Relaxed point defects in Ag2In2Se3S (C2)

Each is one defect in a periodic cell, named by the atoms that it adds and removes. Nearby atoms may have rearranged, and its site needn't be the most stable one. Unless it was free, the lattice is the bulk crystal's, which may come from another functional.

In in place of one Se atom (Ag12In13S6Se17, charge +3), loosely relaxed in r2SCAN:
48
Lattice="-3.7974 9.1833 -5.4062 3.7974 9.1833 5.4062 5.5617 0 -10.7365" pbc="T T T"
Se 2.863 7.571 -12.112
Se 3.168 13.55 -12.012
Ag 0.852 9.267 -11.67
Se 5.56 10.633 -10.689
Ag 3.559 6.089 -9.952
Ag 3.584 12.127 -9.697
Se 1.505 10.585 -9.441
In 6.162 15.201 -8.761
In 5.568 3.595 -8.562
In 6.193 9.119 -8.637
S 4.094 1.709 -8.089
S 4.239 7.657 -8.073
S 4.171 13.876 -8.039
In 2.255 9.028 -7.529
In 2.205 15.266 -7.407
In 2.04 2.983 -7.337
Se 0.202 13.716 -6.751
Se 0.319 7.477 -6.693
Ag -1.834 8.919 -6.7
Se 6.717 10.615 -6.587
Ag 4.893 5.976 -6.293
Ag 4.671 12.242 -6.204
Se 2.822 4.529 -5.401
Se 2.709 10.501 -5.358
Se 2.774 16.795 -5.372
Ag 1.233 12.551 -4.683
In -0.159 9.923 -4.611
Ag 0.773 5.933 -4.486
Ag 7.412 9.156 -4.443
Se 5.387 7.503 -4.086
Se 5.324 13.646 -4.019
In 3.382 3.018 -3.372
In 3.372 15.227 -3.398
In 3.506 9.054 -3.275
S 1.41 7.696 -2.791
S 1.382 1.722 -2.592
S 1.41 13.868 -2.627
In -0.711 2.98 -1.983
In -0.591 15.275 -2.028
In -0.496 8.804 -1.656
Se 3.988 10.525 -1.215
Ag 2.103 6.271 -0.851
Ag 1.964 12.164 -0.876
Se 0.07 4.65 -0.118
Se 0.052 16.808 -0.004
Ag 4.703 9.194 1.065
Se 2.514 13.596 1.337
Se 2.605 7.602 1.368

In in place of one Se atom (Ag12In13S6Se17, charge -1), relaxed in r2SCAN:
48
Lattice="-3.7974 9.1833 -5.4062 3.7974 9.1833 5.4062 5.5617 0 -10.7365" pbc="T T T"
Se 2.927 7.569 -12.184
Se 3.096 13.523 -12.055
Ag 0.921 9.182 -11.531
Ag 3.205 6.484 -9.806
Ag 3.663 12.204 -9.838
Se 1.582 10.614 -9.378
In 6.017 3.097 -8.954
In 6.166 15.157 -8.786
In 6.15 9.078 -8.669
S 4.16 1.554 -7.992
S 4.165 13.854 -8.007
S 4.146 7.741 -7.902
In 2.217 2.939 -7.385
In 2.156 15.195 -7.4
In 2.131 9.119 -7.325
Se 0.208 7.491 -6.697
Se 6.852 10.558 -6.692
Se 0.16 13.636 -6.699
Ag -1.803 9.186 -6.279
Ag 4.831 12.153 -6.279
Ag 4.894 5.945 -6.236
Se 2.779 4.5 -5.372
Se 2.776 10.699 -5.371
Se 2.78 16.709 -5.372
Ag 0.665 5.944 -4.507
Ag 7.365 9.185 -4.461
Ag 0.719 12.155 -4.468
Se 5.349 7.494 -4.046
Se -1.296 10.557 -4.047
Se 5.399 13.635 -4.047
In 3.338 2.938 -3.359
In 3.425 9.121 -3.417
In 3.402 15.194 -3.344
S 1.397 1.55 -2.751
S 1.413 7.74 -2.839
S 1.392 13.855 -2.739
In -0.591 9.076 -2.072
In -0.608 15.157 -1.954
In -0.458 3.095 -1.786
Se 3.973 10.616 -1.364
Ag 2.359 6.486 -0.933
Ag 1.893 12.21 -0.906
In 0.001 5.31 -0.004
Se -0.001 10.535 -0.003
Se -0.001 16.755 -0.002
Ag 4.64 9.18 0.784
Se 2.462 13.522 1.314
Se 2.632 7.571 1.445

In in place of one Se atom (Ag12In13S6Se17, charge +2, atomic moments summing to 0.6 μB), relaxed in r2SCAN:
48
Lattice="-3.7974 9.1833 -5.4062 3.7974 9.1833 5.4062 5.5617 0 -10.7365" pbc="T T T"
Se 3.102 7.41 -12.077
Se 3.097 13.638 -11.832
Ag 1.04 9.037 -11.65
In 5.536 4.877 -10.731
Se 5.533 10.65 -10.73
Se 5.533 16.841 -10.726
Ag 3.287 6.289 -9.687
Ag 3.59 12.137 -9.614
Se 1.522 10.544 -9.434
In 6.097 15.221 -8.779
In 6.137 9.151 -8.702
In 6.149 3.027 -8.43
S 4.16 1.596 -7.964
S 4.148 13.897 -7.955
S 4.189 7.758 -7.942
In 2.142 2.957 -7.33
In 2.131 9.119 -7.343
In 2.121 15.237 -7.349
Se 0.197 7.519 -6.702
Se 6.902 10.593 -6.663
Se 0.175 13.579 -6.669
Ag -1.811 9.17 -6.357
Ag 4.8 12.105 -6.305
Ag 4.813 6.025 -6.204
Se 2.757 4.538 -5.36
Se 2.757 10.676 -5.358
Se 2.756 16.805 -5.363
Ag 0.699 6.017 -4.513
Ag 7.316 9.179 -4.367
Ag 0.716 12.087 -4.383
Se -1.395 10.587 -4.059
Se 5.317 7.517 -4.011
Se 5.342 13.592 -4.04
In 3.368 2.96 -3.387
In 3.376 9.113 -3.377
In 3.392 15.248 -3.369
S 1.354 1.595 -2.755
S 1.324 7.749 -2.774
S 1.364 13.908 -2.767
In -0.637 3.025 -2.295
In -0.624 9.148 -2.021
In -0.587 15.228 -1.942
Se 3.982 10.548 -1.289
Ag 1.905 12.135 -1.117
Ag 2.235 6.279 -1.032
Ag 4.475 9.044 0.922
Se 2.412 13.634 1.107
Se 2.413 7.416 1.354

In in place of one Ag atom (Ag11In13S6Se18, charge +2), relaxed in r2SCAN:
48
Lattice="-3.7974 9.1833 -5.4062 3.7974 9.1833 5.4062 5.5617 0 -10.7365" pbc="T T T"
Se 2.99 7.58 -12.1
Se 3.006 13.691 -12.081
In 0.969 9.146 -11.494
Se 5.534 4.508 -10.714
Ag 3.557 6.074 -9.86
Ag 3.642 12.26 -9.923
Se 1.552 10.641 -9.399
In 6.108 15.2 -8.791
In 6.229 3.016 -8.707
In 6.21 9.112 -8.707
S 4.195 7.745 -8.108
S 4.19 1.561 -7.961
S 4.16 13.846 -8.04
In 2.151 15.218 -7.524
In 2.1 2.992 -7.354
In 2.232 9.044 -7.345
Se 0.213 7.559 -6.719
Se 6.802 10.599 -6.658
Se 0.25 13.656 -6.719
Ag 4.772 6.136 -6.272
Ag -1.833 9.166 -6.285
Ag 4.741 12.181 -6.249
Se 2.788 4.559 -5.407
Se 2.748 10.648 -5.384
Se 2.756 16.763 -5.399
Ag 0.806 6.126 -4.522
Ag 7.388 9.177 -4.474
Ag 0.789 12.228 -4.489
Se 5.319 7.587 -4.075
Se -1.24 10.589 -4.083
Se 5.349 13.613 -4.047
In 3.286 3.065 -3.359
In 3.336 9.111 -3.359
In 3.437 15.196 -3.299
S 1.381 1.636 -2.676
S 1.365 7.724 -2.663
S 1.402 13.892 -2.715
In -0.623 2.993 -2.012
In -0.523 9.204 -2.016
In -0.591 15.253 -2.041
Se 3.976 10.588 -1.305
Ag 1.976 6.065 -0.857
Ag 1.992 12.293 -0.86
Se 0.042 10.675 0.029
Se -0.009 16.785 -0.014
Ag 4.55 9.214 0.923
Se 2.579 7.531 1.316
Se 2.564 13.7 1.37

One Ag vacancy (Ag31In32S16Se48, charge -1), relaxed in r2SCAN:
127
Lattice="-15.9373 0 5.2923 -4.8138 0 -16.1806 -10.3756 -12.2444 -5.4441" pbc="T T T"
Ag -17.137 -12.205 -20.661
In -14.651 -9.292 -19.579
S -16.533 -10.674 -18.798
In -18.503 -9.279 -18.308
In -12.015 -6.206 -18.24
Se -20.496 -10.814 -17.604
Se -13.956 -7.789 -17.556
Se -24.543 -10.784 -16.302
Se -17.979 -7.74 -16.264
Se -11.394 -4.665 -16.222
Ag -26.52 -9.211 -15.422
Ag -19.923 -6.15 -15.392
Ag -13.492 -9.304 -15.302
Ag -13.361 -3.09 -15.344
Se -15.506 -10.959 -15.045
Se -28.578 -10.799 -14.973
Se -21.993 -7.757 -14.95
Se -15.426 -4.699 -14.913
Se -8.817 -1.629 -14.843
In -17.319 -9.296 -14.274
In -23.955 -6.184 -14.264
In -10.806 -6.183 -14.18
In -17.376 -3.122 -14.228
In -10.775 -0.062 -14.181
S -19.346 -10.639 -13.612
S -25.945 -7.56 -13.603
S -12.803 -7.577 -13.565
S -19.365 -4.494 -13.57
S -12.782 -1.432 -13.537
In -21.321 -9.272 -12.932
In -14.78 -6.205 -12.883
In -21.345 -3.111 -12.892
In -14.774 -0.067 -12.882
In -8.167 -3.098 -12.776
Se -23.308 -10.816 -12.24
Se -16.736 -7.779 -12.226
Se -23.308 -4.69 -12.227
Se -10.147 -4.685 -12.154
Se -16.743 -1.623 -12.195
Ag -25.367 -9.224 -11.772
Ag -12.198 -9.197 -11.716
Ag -18.752 -6.137 -11.736
Ag -12.182 -3.067 -11.69
Se -27.367 -10.788 -10.938
Se -14.187 -10.791 -10.88
Se -20.75 -7.728 -10.9
Se -14.183 -4.666 -10.863
Se -20.773 -1.592 -10.862
Se -7.391 -1.558 -10.857
Ag -16.136 -9.202 -9.994
Ag -22.717 -6.148 -10.012
Ag -16.154 -3.088 -9.974
Ag -9.408 -0.112 -10.005
Ag -9.568 -6.148 -9.946
Se -24.786 -7.755 -9.575
Se -18.2 -10.816 -9.547
Se -11.632 -7.758 -9.503
Se -18.232 -4.668 -9.525
Se -11.594 -1.603 -9.508
In -20.153 -9.241 -8.862
In -13.585 -6.181 -8.827
In -20.163 -3.075 -8.787
In -7.022 -3.093 -8.823
In -13.595 -0.074 -8.822
S -22.146 -10.615 -8.207
S -15.573 -7.553 -8.171
S -22.152 -4.492 -8.212
S -15.599 -1.431 -8.163
S -8.991 -4.495 -8.135
In -24.14 -9.252 -7.544
In -10.989 -9.246 -7.462
In -17.555 -6.171 -7.514
In -10.976 -3.124 -7.487
In -17.628 -0.097 -7.502
In -4.428 -0.037 -7.498
Se -26.1 -10.823 -6.872
Se -12.929 -10.832 -6.777
Se -19.513 -7.745 -6.833
Se -12.939 -4.687 -6.797
Se -6.342 -1.645 -6.761
Se -19.724 -1.44 -6.849
Ag -21.535 -6.093 -6.357
Ag -14.953 -9.198 -6.343
Ag -8.404 -6.14 -6.302
Ag -14.987 -3.074 -6.339
Ag -8.361 -0.016 -6.331
Se -16.947 -10.784 -5.482
Se -23.526 -7.716 -5.528
Se -16.989 -4.642 -5.486
Se -10.369 -1.6 -5.457
Se -10.377 -7.739 -5.436
Ag -18.969 -2.942 -4.802
Ag -18.917 -9.204 -4.622
Ag -12.338 -6.151 -4.584
Ag -12.338 -0.026 -4.582
Ag -5.765 -3.076 -4.541
Se -20.987 -10.809 -4.176
Se -20.963 -4.645 -4.176
Se -14.394 -7.759 -4.138
Se -7.827 -4.694 -4.096
Se -14.413 -1.62 -4.138
In -22.952 -9.243 -3.493
In -16.354 -6.183 -3.47
In -16.396 -0.063 -3.469
In -9.788 -3.124 -3.423
In -3.208 -0.049 -3.392
S -24.936 -10.617 -2.829
S -18.347 -7.554 -2.804
S -11.774 -4.5 -2.76
S -18.372 -1.442 -2.819
S -5.188 -1.431 -2.714
In -20.339 -6.168 -2.163
In -13.76 -3.119 -2.113
In -7.177 -0.06 -2.063
Se -22.292 -7.75 -1.465
Se -15.716 -4.691 -1.43
Se -9.138 -1.634 -1.386
Ag -17.716 -9.208 -0.987
Ag -17.75 -3.054 -0.982
Ag -11.173 -6.169 -0.939
Ag -4.586 -3.058 -0.854
Ag -11.172 -0.013 -0.933
Se -19.733 -4.658 -0.12
Se -13.162 -1.598 -0.08
Ag -15.132 -0.02 0.797
Se -17.188 -1.631 1.237
Ag -13.979 -0.009 4.476
